Relaxed structures from a DFT study of these cases:
- tricarbonyl(trimethylenemethane)ruthenium adsorbed on a full inhibitor layer of CF3COOH (bound by CF3COOH + NH2* → C2O2F3* + NH3; 3.4 per nm²) on amorphous Si3N4 with 4.3 NH2 and 4.3 NH per nm²
- the reaction [C2F3O2]* + Ru(tmm)(CO)3 → [C2F3O2]Ru(tmm)(CO)2* + CO (Ru(tmm)(CO)3 = tricarbonyl(trimethylenemethane)ruthenium) at a full inhibitor layer of CF3COOH (bound by CF3COOH + NH2* → C2O2F3* + NH3; 3.4 per nm²) on amorphous Si3N4 with 4.3 NH2 and 4.3 NH per nm²
- the reaction N-H* + Ru(tmm)(CO)3 → N-Ru(CO)3(tmm·H)* (Ru(tmm)(CO)3 = tricarbonyl(trimethylenemethane)ruthenium) at a full inhibitor layer of CF3COOH (bound by CF3COOH + NH2* → C2O2F3* + NH3; 3.4 per nm²) on amorphous Si3N4 with 4.3 NH2 and 4.3 NH per nm²
- the reaction Ru(tmm)(CO)3 → Ru(tmm)(CO)2* + CO (Ru(tmm)(CO)3 = tricarbonyl(trimethylenemethane)ruthenium) at a full inhibitor layer of CF3COOH (bound by CF3COOH + NH2* → C2O2F3* + NH3; 3.4 per nm²) on amorphous Si3N4 with 4.3 NH2 and 4.3 NH per nm²
- tricarbonyl(trimethylenemethane)ruthenium adsorbed on a full inhibitor layer of CF3COOH (bound by CF3COOH + NH2* → C2O2F3* + NH3; 3.4 per nm²), less one molecule per cell, on amorphous Si3N4 with 4.3 NH2 and 4.3 NH per nm²
- the reaction N-H* + Ru(tmm)(CO)3 → N-Ru(CO)3(tmm·H)* (Ru(tmm)(CO)3 = tricarbonyl(trimethylenemethane)ruthenium) at a full inhibitor layer of CF3COOH (bound by CF3COOH + NH2* → C2O2F3* + NH3; 3.4 per nm²), less one molecule per cell, on amorphous Si3N4 with 4.3 NH2 and 4.3 NH per nm²
- the reaction Ru(tmm)(CO)3 → Ru(tmm)(CO)2* + CO (Ru(tmm)(CO)3 = tricarbonyl(trimethylenemethane)ruthenium) at a full inhibitor layer of CF3COOH (bound by CF3COOH + NH2* → C2O2F3* + NH3; 3.4 per nm²), less one molecule per cell, on amorphous Si3N4 with 4.3 NH2 and 4.3 NH per nm²
- the reaction [C2F3O2]* + Ru(tmm)(CO)3 → [C2F3O2]Ru(tmm)(CO)2* + CO (Ru(tmm)(CO)3 = tricarbonyl(trimethylenemethane)ruthenium) at a full inhibitor layer of CF3COOH (bound by CF3COOH + NH2* → C2O2F3* + NH3; 3.4 per nm²), less one molecule per cell, on amorphous Si3N4 with 4.3 NH2 and 4.3 NH per nm²

They can include metastable forms and reference structures, such as a clean host or a free molecule. Learned potentials proposed many of the starting structures, and made any amorphous part.

A slab (C14F12H26N42O10RuSi31), relaxed in r2SCAN+rVV10 with the first 39 atoms held:
136
Lattice="10.7284 0 0 0.5929 10.8538 0 0 0 27.5" pbc="T T F"
H 2.188 4.547 6
H 5.754 2.33 6.18
H 10.494 4.261 6.169
H 3.997 7.335 6.398
H 6.981 8.052 6.417
H 3.483 2.948 6.589
H 6.258 10.457 6.727
H 5.228 4.859 6.786
Si 1.007 4.577 6.898
H 1.956 8.568 7.009
H 10.335 1.802 7.178
N 3.734 6.919 7.282
Si 5.192 1.868 7.478
N 3.711 2.662 7.536
N 8.811 6.255 7.483
H 2.967 10.382 7.474
N 5.474 0.144 7.553
H 8.732 0.884 7.605
H 11.187 8.916 7.608
N 0.959 6.191 7.706
Si 7.428 7.49 7.714
N 8.138 0.096 7.828
Si 4.791 5.75 7.882
Si 2.231 7.385 7.867
N 10.335 8.554 8.019
N 1.193 3.546 8.275
Si 10.277 6.88 8.401
N 3.258 10.443 8.433
Si 10.619 2.415 8.501
N 6.178 6.616 8.522
Si 6.697 0.455 8.707
N 6.376 2.136 8.839
Si 2.889 3.427 8.774
Si 9.291 9.658 8.783
Si 8.696 4.95 8.914
N 7.897 8.588 8.904
N 9.094 3.269 8.985
N 3.942 4.813 9.137
N 2.371 7.853 9.543
Si 2.249 0.793 9.618
N 0.531 1.15 9.592
Si 3.475 9.266 9.643
Si 7.49 3.032 9.845
N 9.802 5.958 9.785
N 7.272 4.741 9.888
N 3.096 2.25 9.971
N 4.968 8.646 10.047
Si 6.629 8.912 10.031
Si 6.417 6.198 10.213
N 7.107 10.522 10.331
N 9.655 10.512 10.324
Si 3.948 5.083 10.827
N 3.382 10.559 10.823
Si 10.515 0.282 10.945
Si 1.964 7.065 11.099
N 7.05 7.579 11.066
N 2.31 5.336 11.248
N 5.007 6.294 11.244
Si 10.031 5.747 11.449
N 7.754 2.468 11.48
Si 8.423 10.298 11.5
Si 3.682 2.44 11.58
N 4.691 3.774 11.603
N 11.11 7.052 11.738
Si 4.682 7.943 11.659
N 0.92 9.704 11.712
N 10.53 4.112 11.807
N 4.733 1.241 12.169
N 3.008 7.988 12.162
N 10.477 1.384 12.328
Si 9.408 2.8 12.34
Si 1.454 4.208 12.256
Si 4.344 10.7 12.278
N 8.942 8.827 12.369
Si 6.433 1.692 12.481
N 2.22 2.681 12.491
N 8.727 6.001 12.515
Si 7.925 7.465 12.493
Si 10.614 8.54 12.451
H 4.903 4.077 12.553
N 5.248 9.28 12.628
N 7.366 0.34 12.863
Si 2.113 9.341 12.905
Si 1.298 1.411 13.221
H 8.603 5.304 13.255
N 2.904 10.828 13.344
H 5.473 9.166 13.609
H 7.776 10.655 13.699
O 1.458 4.878 13.833
O 6.922 7.531 13.827
O 6.262 2.604 13.908
N 9.002 3.379 13.884
N 0.845 8.645 13.941
O 3.711 4.962 14.003
H 1.069 7.751 14.365
H 8.293 2.966 14.465
H 9.772 3.69 14.465
C 2.609 5.076 14.462
H 8.981 0.552 14.552
O 0.939 1.907 14.797
H 8.242 9.289 14.934
C 5.88 1.94 15.013
C 6.948 6.937 15.025
O 5.544 0.792 15.067
F 4.631 7.242 15.111
O 7.72 6.118 15.414
O 3.041 2.37 15.476
C 9.258 0.501 15.596
C 1.874 2.209 15.698
C 5.745 7.481 15.832
C 2.363 5.564 15.898
F 2.253 6.906 15.86
H 9.727 1.376 16.007
F 5.813 8.807 15.99
C 8.609 9.304 15.95
F 5.569 4.054 16.068
Ru 10.814 9.368 16.131
C 6.044 2.828 16.265
F 1.216 5.077 16.371
F 7.369 2.935 16.519
C 1.917 9.688 16.48
C 9.131 10.514 16.485
H 8.152 8.608 16.64
F 3.349 5.253 16.713
O 3.05 9.779 16.673
F 5.645 6.903 17.012
C 1.312 2.366 17.146
C 10.753 7.77 17.1
F 10.819 2.917 17.151
F 5.459 2.284 17.316
F 1.225 1.178 17.747
C 9.772 10.339 17.763
F 2.134 3.117 17.865
O 10.559 6.931 17.865
H 9.713 0.324 18.191
H 9.324 9.659 18.478

A slab (C15F12H26N42O11RuSi31), relaxed in r2SCAN+rVV10 with the first 39 atoms held:
138
Lattice="10.7284 0 0 0.5929 10.8538 0 0 0 27.5" pbc="T T F"
H 2.188 4.547 6
H 5.754 2.33 6.18
H 10.494 4.261 6.169
H 3.997 7.335 6.398
H 6.981 8.052 6.417
H 3.483 2.948 6.589
H 6.258 10.457 6.727
H 5.228 4.859 6.786
Si 1.007 4.577 6.898
H 1.956 8.568 7.009
H 10.335 1.802 7.178
N 3.734 6.919 7.282
Si 5.192 1.868 7.478
N 3.711 2.662 7.536
N 8.811 6.255 7.483
H 2.967 10.382 7.474
N 5.474 0.144 7.553
H 8.732 0.884 7.605
H 11.187 8.916 7.608
N 0.959 6.191 7.706
Si 7.428 7.49 7.714
N 8.138 0.096 7.828
Si 4.791 5.75 7.882
Si 2.231 7.385 7.867
N 10.335 8.554 8.019
N 1.193 3.546 8.275
Si 10.277 6.88 8.401
N 3.258 10.443 8.433
Si 10.619 2.415 8.501
N 6.178 6.616 8.522
Si 6.697 0.455 8.707
N 6.376 2.136 8.839
Si 2.889 3.427 8.774
Si 9.291 9.658 8.783
Si 8.696 4.95 8.914
N 7.897 8.588 8.904
N 9.094 3.269 8.985
N 3.942 4.813 9.137
N 2.371 7.853 9.543
Si 2.261 0.799 9.613
N 0.541 1.137 9.556
Si 3.472 9.266 9.643
Si 7.485 3.035 9.834
N 9.813 5.953 9.783
N 7.273 4.745 9.891
N 3.078 2.271 9.997
N 4.971 8.652 10.041
Si 6.629 8.921 10.031
Si 6.416 6.203 10.213
N 7.114 10.528 10.339
N 9.657 10.501 10.304
Si 3.94 5.093 10.832
N 3.407 10.569 10.811
Si 10.535 0.245 10.891
Si 1.964 7.093 11.12
N 7.042 7.59 11.074
N 5.004 6.303 11.235
N 2.313 5.354 11.292
Si 10.049 5.758 11.449
N 7.74 2.456 11.458
Si 8.448 10.29 11.494
Si 3.677 2.457 11.607
N 4.676 3.797 11.638
N 0.971 9.668 11.615
Si 4.681 7.951 11.652
N 10.538 4.115 11.824
N 0.385 7.059 11.764
N 4.741 1.247 12.155
N 10.474 1.37 12.24
N 3.022 8.013 12.17
Si 9.403 2.777 12.294
Si 1.452 4.234 12.304
Si 4.355 10.703 12.266
N 8.965 8.829 12.372
Si 6.445 1.661 12.458
N 8.739 6.012 12.501
Si 7.943 7.479 12.479
Si 10.655 8.571 12.483
N 2.228 2.708 12.562
H 4.933 4.119 12.57
N 5.267 9.282 12.63
N 7.414 0.339 12.86
Si 2.096 9.371 12.922
H 8.465 5.226 13.092
Si 1.263 1.402 13.16
N 2.32 0.013 13.32
H 5.548 9.189 13.598
H 7.887 10.657 13.707
N 8.938 3.344 13.82
O 6.248 2.502 13.942
O 1.404 4.882 13.92
N 0.844 8.798 13.936
O 7.089 7.565 13.952
O 3.648 5.106 14.105
O 6.497 5.396 14.224
H 8.157 3.011 14.358
H 9.646 3.738 14.42
C 2.532 5.156 14.543
C 6.677 6.501 14.64
O 0.611 1.784 14.667
O 5.464 0.633 14.95
C 5.831 1.777 14.976
C 9.915 6.742 15.432
H 3.924 9.388 15.457
O 9.185 5.87 15.554
C 1.121 2.238 15.793
C 9.609 9.481 15.835
O 8.732 10.214 15.78
F 2.249 7.065 15.885
Ru 11.009 8.316 15.888
H 1.579 10.622 15.913
O 2.248 2.592 16.001
C 2.322 5.674 15.983
C 6.387 6.87 16.112
H 3.35 0.106 16.212
F 5.108 7.262 16.2
C 5.922 2.568 16.295
F 5.085 3.599 16.288
C 3.965 9.89 16.429
F 7.177 3.033 16.455
F 7.157 7.88 16.547
F 1.196 5.276 16.558
F 9.793 1.413 16.744
F 10.104 3.539 16.73
F 3.327 5.401 16.771
C 1.472 9.938 16.751
C 10.731 2.355 16.87
F 6.571 5.833 16.915
H 4.915 9.657 16.904
F 5.634 1.784 17.327
C 2.793 9.518 17.28
H 0.873 10.397 17.533
C 10.608 7.915 17.7
F 0.52 2.295 18.089
C 2.952 8.928 18.472
O 10.337 7.681 18.783
H 3.939 8.679 18.842
H 2.113 8.7 19.118

A slab (C15F12H26N42O11RuSi31), relaxed in r2SCAN+rVV10 with the first 39 atoms held:
138
Lattice="10.7284 0 0 0.5929 10.8538 0 0 0 27.5" pbc="T T F"
H 2.188 4.547 6
H 5.754 2.33 6.18
H 10.494 4.261 6.169
H 3.997 7.335 6.398
H 6.981 8.052 6.417
H 3.483 2.948 6.589
H 6.258 10.457 6.727
H 5.228 4.859 6.786
Si 1.007 4.577 6.898
H 1.956 8.568 7.009
H 10.335 1.802 7.178
N 3.734 6.919 7.282
Si 5.192 1.868 7.478
N 3.711 2.662 7.536
N 8.811 6.255 7.483
H 2.967 10.382 7.474
N 5.474 0.144 7.553
H 8.732 0.884 7.605
H 11.187 8.916 7.608
N 0.959 6.191 7.706
Si 7.428 7.49 7.714
N 8.138 0.096 7.828
Si 4.791 5.75 7.882
Si 2.231 7.385 7.867
N 10.335 8.554 8.019
N 1.193 3.546 8.275
Si 10.277 6.88 8.401
N 3.258 10.443 8.433
Si 10.619 2.415 8.501
N 6.178 6.616 8.522
Si 6.697 0.455 8.707
N 6.376 2.136 8.839
Si 2.889 3.427 8.774
Si 9.291 9.658 8.783
Si 8.696 4.95 8.914
N 7.897 8.588 8.904
N 9.094 3.269 8.985
N 3.942 4.813 9.137
N 2.371 7.853 9.543
Si 2.263 0.798 9.613
N 0.543 1.148 9.572
Si 3.478 9.264 9.641
Si 7.487 3.034 9.841
N 9.796 5.966 9.786
N 7.272 4.743 9.891
N 3.096 2.261 9.984
N 4.978 8.649 10.048
Si 6.638 8.915 10.039
Si 6.416 6.199 10.215
N 7.109 10.527 10.342
N 9.65 10.525 10.307
Si 3.932 5.088 10.83
N 3.413 10.566 10.809
Si 10.526 0.264 10.905
Si 1.957 7.075 11.102
N 7.042 7.581 11.087
N 5.002 6.294 11.235
N 2.294 5.338 11.256
Si 10.03 5.756 11.45
N 7.741 2.468 11.473
Si 8.437 10.318 11.5
Si 3.674 2.447 11.602
N 4.66 3.795 11.647
N 0.962 9.677 11.612
N 11.106 7.058 11.747
Si 4.685 7.94 11.652
N 10.509 4.102 11.773
N 4.746 1.249 12.172
N 3.019 7.991 12.153
N 10.468 1.363 12.283
Si 9.402 2.784 12.31
Si 1.426 4.204 12.252
N 8.959 8.848 12.349
Si 4.367 10.7 12.262
Si 10.637 8.572 12.443
Si 6.444 1.691 12.495
N 2.206 2.687 12.515
N 8.737 6.022 12.534
Si 7.951 7.495 12.494
H 4.87 4.112 12.592
N 5.26 9.269 12.642
N 7.407 0.359 12.877
Si 2.123 9.361 12.866
Si 1.277 1.383 13.176
H 8.551 5.274 13.207
N 2.928 10.835 13.312
H 5.345 9.141 13.645
H 7.923 10.693 13.739
O 1.311 4.88 13.831
O 6.234 2.6 13.929
N 8.99 3.382 13.853
O 7.004 7.491 13.9
N 0.839 8.827 13.878
O 3.524 5.258 14.018
H 9.784 3.699 14.398
C 2.398 5.327 14.429
H 8.385 2.857 14.464
O 0.807 1.783 14.746
H 0.864 8.285 14.727
C 5.804 1.94 15.011
O 5.548 0.771 15.079
C 7.27 7.806 15.148
O 2.899 2.178 15.505
F 5.382 6.461 15.589
O 8.289 8.303 15.566
C 1.719 2.071 15.671
O 8.632 1.193 15.764
C 2.097 5.996 15.787
F 0.792 6.256 15.948
F 2.766 7.147 15.866
F 5.217 8.598 15.94
F 4.961 3.938 15.994
C 6.035 7.527 16.023
C 5.73 2.882 16.234
C 8.549 0.174 16.305
F 6.969 3.339 16.516
F 2.491 5.202 16.785
F 10.854 3.274 16.933
C 1.045 2.295 17.041
C 8.78 5.55 16.99
C 10.851 9.071 17.247
F 5.275 2.239 17.299
F 6.358 7.336 17.297
O 1.267 8.957 17.318
Ru 9.029 9.52 17.393
F 0.426 1.185 17.454
F 1.937 2.65 17.953
O 9.006 5.212 18.039
H 6.287 9.453 18.315
H 6.315 0.322 18.393
C 7.126 10.119 18.463
H 8.568 0.808 19.132
H 7.804 7.582 19.149
C 9.345 10.597 19.215
C 8.577 8.329 19.269
C 8.213 9.706 19.285
H 10.255 10.324 19.737
H 9.458 8.019 19.816

A slab (C14F12H26N42O10RuSi31), relaxed in r2SCAN+rVV10 with the first 39 atoms held:
136
Lattice="10.7284 0 0 0.5929 10.8538 0 0 0 27.5" pbc="T T F"
H 2.188 4.547 6
H 5.754 2.33 6.18
H 10.494 4.261 6.169
H 3.997 7.335 6.398
H 6.981 8.052 6.417
H 3.483 2.948 6.589
H 6.258 10.457 6.727
H 5.228 4.859 6.786
Si 1.007 4.577 6.898
H 1.956 8.568 7.009
H 10.335 1.802 7.178
N 3.734 6.919 7.282
Si 5.192 1.868 7.478
N 3.711 2.662 7.536
N 8.811 6.255 7.483
H 2.967 10.382 7.474
N 5.474 0.144 7.553
H 8.732 0.884 7.605
H 11.187 8.916 7.608
N 0.959 6.191 7.706
Si 7.428 7.49 7.714
N 8.138 0.096 7.828
Si 4.791 5.75 7.882
Si 2.231 7.385 7.867
N 10.335 8.554 8.019
N 1.193 3.546 8.275
Si 10.277 6.88 8.401
N 3.258 10.443 8.433
Si 10.619 2.415 8.501
N 6.178 6.616 8.522
Si 6.697 0.455 8.707
N 6.376 2.136 8.839
Si 2.889 3.427 8.774
Si 9.291 9.658 8.783
Si 8.696 4.95 8.914
N 7.897 8.588 8.904
N 9.094 3.269 8.985
N 3.942 4.813 9.137
N 2.371 7.853 9.543
Si 2.263 0.797 9.615
N 0.543 1.146 9.568
Si 3.479 9.264 9.641
Si 7.489 3.033 9.839
N 9.797 5.963 9.785
N 7.272 4.742 9.891
N 3.091 2.264 9.988
N 4.978 8.648 10.048
Si 6.638 8.915 10.039
Si 6.415 6.198 10.214
N 7.107 10.528 10.342
N 9.647 10.527 10.307
Si 3.933 5.087 10.83
N 3.416 10.566 10.81
Si 10.526 0.264 10.901
Si 1.959 7.074 11.102
N 7.042 7.58 11.086
N 5.003 6.292 11.236
N 2.297 5.337 11.262
Si 10.035 5.754 11.447
N 7.746 2.465 11.469
Si 8.434 10.325 11.501
Si 3.67 2.447 11.606
N 4.66 3.793 11.645
N 0.964 9.676 11.603
N 11.106 7.059 11.741
Si 4.685 7.94 11.652
N 10.515 4.102 11.775
N 4.744 1.25 12.175
N 3.02 7.99 12.154
N 10.47 1.361 12.277
Si 9.406 2.781 12.307
Si 1.429 4.206 12.262
N 8.958 8.851 12.345
Si 4.367 10.7 12.267
Si 10.636 8.573 12.434
Si 6.44 1.701 12.493
N 2.207 2.687 12.53
N 8.742 6.021 12.53
Si 7.955 7.495 12.487
H 4.872 4.11 12.589
N 5.261 9.267 12.645
N 7.398 0.364 12.881
Si 2.122 9.361 12.863
Si 1.273 1.381 13.183
H 8.547 5.267 13.194
N 2.925 10.835 13.313
H 5.363 9.136 13.646
H 7.912 10.697 13.742
O 1.317 4.897 13.835
O 6.251 2.644 13.903
N 9.002 3.374 13.853
O 7.012 7.485 13.9
N 0.835 8.825 13.868
O 3.54 5.194 14.046
H 9.8 3.685 14.395
C 2.412 5.316 14.44
H 8.4 2.847 14.466
O 0.765 1.784 14.74
H 0.86 8.273 14.71
C 5.843 2.017 15.014
O 5.509 0.869 15.098
C 7.356 7.682 15.154
O 2.827 2.135 15.598
F 5.451 6.35 15.577
O 8.413 8.116 15.551
C 1.637 2.088 15.7
O 8.418 1.209 15.842
C 2.125 6.032 15.778
F 2.812 7.177 15.815
F 0.825 6.318 15.94
C 6.176 7.338 16.082
C 5.884 2.967 16.237
F 7.026 3.679 16.249
F 4.872 3.83 16.206
F 5.393 8.427 16.193
C 8.446 0.148 16.307
F 10.777 3.461 16.782
F 2.516 5.267 16.798
C 0.895 2.435 17.01
C 10.999 9.237 17.057
O 1.422 9.27 17.056
F 6.6 6.978 17.288
Ru 9.149 9.448 17.328
F 5.816 2.264 17.362
F 0.179 1.397 17.451
F 1.749 2.793 17.956
H 6.492 9.021 18.42
C 7.255 9.778 18.531
H 6.911 10.804 18.507
H 8.278 7.32 19.043
H 8.537 0.68 19.14
C 8.958 8.152 19.17
C 9.445 10.497 19.167
C 8.433 9.473 19.269
H 10.413 10.321 19.622
H 9.901 7.931 19.653

A slab (C13F9H28N43O9RuSi31), relaxed in r2SCAN+rVV10 with the first 39 atoms held:
134
Lattice="10.7284 0 0 0.5929 10.8538 0 0 0 27.5" pbc="T T F"
H 2.188 4.547 6
H 5.754 2.33 6.18
H 10.494 4.261 6.169
H 3.997 7.335 6.398
H 6.981 8.052 6.417
H 3.483 2.948 6.589
H 6.258 10.457 6.727
H 5.228 4.859 6.786
Si 1.007 4.577 6.898
H 1.956 8.568 7.009
H 10.335 1.802 7.178
N 3.734 6.919 7.282
Si 5.192 1.868 7.478
N 3.711 2.662 7.536
N 8.811 6.255 7.483
H 2.967 10.382 7.474
N 5.474 0.144 7.553
H 8.732 0.884 7.605
H 11.187 8.916 7.608
N 0.959 6.191 7.706
Si 7.428 7.49 7.714
N 8.138 0.096 7.828
Si 4.791 5.75 7.882
Si 2.231 7.385 7.867
N 10.335 8.554 8.019
N 1.193 3.546 8.275
Si 10.277 6.88 8.401
N 3.258 10.443 8.433
Si 10.619 2.415 8.501
N 6.178 6.616 8.522
Si 6.697 0.455 8.707
N 6.376 2.136 8.839
Si 2.889 3.427 8.774
Si 9.291 9.658 8.783
Si 8.696 4.95 8.914
N 7.897 8.588 8.904
N 9.094 3.269 8.985
N 3.942 4.813 9.137
N 2.371 7.853 9.543
Si 2.26 0.795 9.613
N 0.538 1.136 9.559
Si 3.482 9.264 9.636
Si 7.499 3.026 9.848
N 9.804 5.956 9.791
N 7.274 4.739 9.893
N 3.08 2.258 9.988
N 4.977 8.641 10.033
Si 6.638 8.917 10.036
Si 6.418 6.194 10.211
N 7.099 10.528 10.343
N 9.64 10.518 10.316
Si 3.93 5.098 10.826
N 3.417 10.564 10.809
Si 10.525 0.255 10.892
Si 1.951 7.082 11.106
N 7.055 7.577 11.07
N 5.01 6.295 11.244
N 2.297 5.351 11.274
N 7.801 2.458 11.465
Si 10.029 5.754 11.459
Si 8.416 10.345 11.513
Si 3.686 2.444 11.6
N 4.656 3.791 11.582
Si 4.679 7.944 11.639
N 0.957 9.67 11.607
N 10.521 4.121 11.848
N 11.097 7.061 11.754
N 4.748 1.258 12.218
N 3.019 7.993 12.154
N 10.502 1.353 12.263
Si 9.428 2.755 12.305
Si 1.453 4.226 12.295
Si 4.379 10.706 12.26
Si 10.626 8.578 12.442
N 8.941 8.86 12.375
N 2.224 2.701 12.539
H 5.051 4.028 12.49
N 8.732 6.028 12.541
Si 7.934 7.499 12.49
Si 6.455 1.777 12.572
N 5.268 9.269 12.616
N 7.396 0.391 12.898
Si 2.122 9.364 12.855
Si 1.296 1.383 13.166
H 8.499 5.32 13.231
N 2.929 10.835 13.306
H 5.44 9.139 13.605
N 6.173 2.843 13.849
H 7.931 10.705 13.75
N 9.041 3.177 13.924
O 1.414 4.881 13.892
O 7.009 7.598 13.92
N 0.843 8.821 13.877
H 6.853 3.49 14.218
O 3.641 5.181 14.194
H 5.324 2.784 14.39
H 9.783 3.656 14.418
H 8.68 2.444 14.522
C 2.503 5.164 14.581
H 0.917 8.203 14.669
O 0.801 1.735 14.75
O 7.123 5.553 14.896
C 6.777 6.699 14.862
O 4.661 0.033 15.392
F 4.81 7.841 15.551
C 1.602 2.081 15.739
O 2.75 2.429 15.674
O 8.84 0.225 15.976
C 2.157 5.553 16.038
C 5.972 7.344 16.011
F 1.962 6.887 16.107
C 5.279 0.445 16.268
F 1.034 4.961 16.468
F 6.676 8.365 16.534
C 7.968 0.549 16.648
H 5.566 3.587 16.573
H 7.384 3.65 16.825
F 3.146 5.24 16.864
F 10.373 2.552 17.027
F 5.717 6.473 16.97
C 0.856 1.974 17.091
C 6.424 3.267 17.15
F 0.687 0.686 17.411
Ru 6.429 1.075 17.645
F 1.548 2.561 18.063
H 4.11 2.61 18.257
C 6.232 2.953 18.53
C 4.984 2.324 18.828
C 6.914 10.374 18.759
H 8.358 2.757 18.914
C 7.374 2.403 19.191
O 6.842 9.475 19.462
H 4.809 1.955 19.831
H 7.264 2.036 20.204

A slab (C13F9H28N43O9RuSi31), relaxed in r2SCAN+rVV10 with the first 39 atoms held:
134
Lattice="10.7284 0 0 0.5929 10.8538 0 0 0 27.5" pbc="T T F"
H 2.188 4.547 6
H 5.754 2.33 6.18
H 10.494 4.261 6.169
H 3.997 7.335 6.398
H 6.981 8.052 6.417
H 3.483 2.948 6.589
H 6.258 10.457 6.727
H 5.228 4.859 6.786
Si 1.007 4.577 6.898
H 1.956 8.568 7.009
H 10.335 1.802 7.178
N 3.734 6.919 7.282
Si 5.192 1.868 7.478
N 3.711 2.662 7.536
N 8.811 6.255 7.483
H 2.967 10.382 7.474
N 5.474 0.144 7.553
H 8.732 0.884 7.605
H 11.187 8.916 7.608
N 0.959 6.191 7.706
Si 7.428 7.49 7.714
N 8.138 0.096 7.828
Si 4.791 5.75 7.882
Si 2.231 7.385 7.867
N 10.335 8.554 8.019
N 1.193 3.546 8.275
Si 10.277 6.88 8.401
N 3.258 10.443 8.433
Si 10.619 2.415 8.501
N 6.178 6.616 8.522
Si 6.697 0.455 8.707
N 6.376 2.136 8.839
Si 2.889 3.427 8.774
Si 9.291 9.658 8.783
Si 8.696 4.95 8.914
N 7.897 8.588 8.904
N 9.094 3.269 8.985
N 3.942 4.813 9.137
N 2.371 7.853 9.543
Si 2.261 0.796 9.613
N 0.539 1.135 9.558
Si 3.483 9.264 9.635
Si 7.498 3.025 9.848
N 9.801 5.96 9.789
N 7.274 4.739 9.894
N 3.082 2.26 9.991
N 4.978 8.638 10.029
Si 6.639 8.916 10.037
Si 6.42 6.194 10.211
N 7.099 10.528 10.342
N 9.64 10.516 10.318
Si 3.93 5.099 10.826
N 3.419 10.564 10.808
Si 10.525 0.255 10.891
Si 1.951 7.082 11.105
N 7.058 7.576 11.071
N 5.011 6.295 11.245
N 2.298 5.352 11.275
N 7.798 2.457 11.467
Si 10.029 5.754 11.456
Si 8.414 10.347 11.515
Si 3.685 2.445 11.605
N 4.651 3.796 11.594
Si 4.681 7.945 11.636
N 0.958 9.672 11.61
N 10.52 4.116 11.819
N 11.097 7.062 11.753
N 4.749 1.261 12.222
N 3.021 7.994 12.152
N 10.502 1.354 12.26
Si 9.429 2.76 12.297
Si 1.445 4.222 12.283
Si 4.384 10.707 12.257
Si 10.625 8.578 12.442
N 8.94 8.861 12.38
N 2.221 2.702 12.541
H 5.038 4.04 12.503
N 8.735 6.027 12.542
Si 7.935 7.497 12.494
Si 6.455 1.78 12.582
N 5.275 9.272 12.605
N 7.398 0.392 12.902
Si 2.127 9.362 12.853
Si 1.294 1.381 13.162
H 8.509 5.312 13.229
N 2.937 10.831 13.308
H 5.478 9.15 13.588
H 7.882 10.69 13.739
N 6.183 2.826 13.882
N 9.048 3.208 13.902
O 1.353 4.881 13.871
O 7.001 7.591 13.921
N 0.845 8.82 13.879
H 6.822 3.537 14.201
O 3.552 5.246 14.267
H 5.313 2.802 14.393
H 9.778 3.688 14.412
H 8.617 2.529 14.513
C 2.396 5.229 14.596
H 0.927 8.197 14.667
O 0.808 1.697 14.755
O 7.041 5.52 14.848
C 6.696 6.667 14.817
O 5.84 10.831 15.339
F 4.792 7.973 15.424
C 1.674 1.865 15.74
O 2.83 2.176 15.654
C 5.82 7.275 15.935
C 1.974 5.68 16.018
F 2.143 7.016 16.127
C 5.6 0.474 16.313
F 0.69 5.414 16.282
F 5.346 6.342 16.741
F 6.569 8.129 16.664
O 8.222 3.242 16.887
F 2.729 5.094 16.937
F 10.563 1.033 17.049
C 1.023 1.641 17.127
C 7.442 2.488 17.255
F 0.848 2.82 17.737
F 1.827 0.888 17.884
H 8.172 9.543 17.899
Ru 6.216 1.203 17.961
C 4.759 2.409 18.284
C 8.32 10.468 18.441
H 9.336 10.839 18.486
O 3.903 3.107 18.573
H 5.854 9.489 18.764
C 6.059 10.413 19.288
C 7.419 10.798 19.501
H 5.308 10.737 19.998
C 7.005 1.249 20.058
H 8.008 1.65 20.139
H 6.287 1.608 20.786
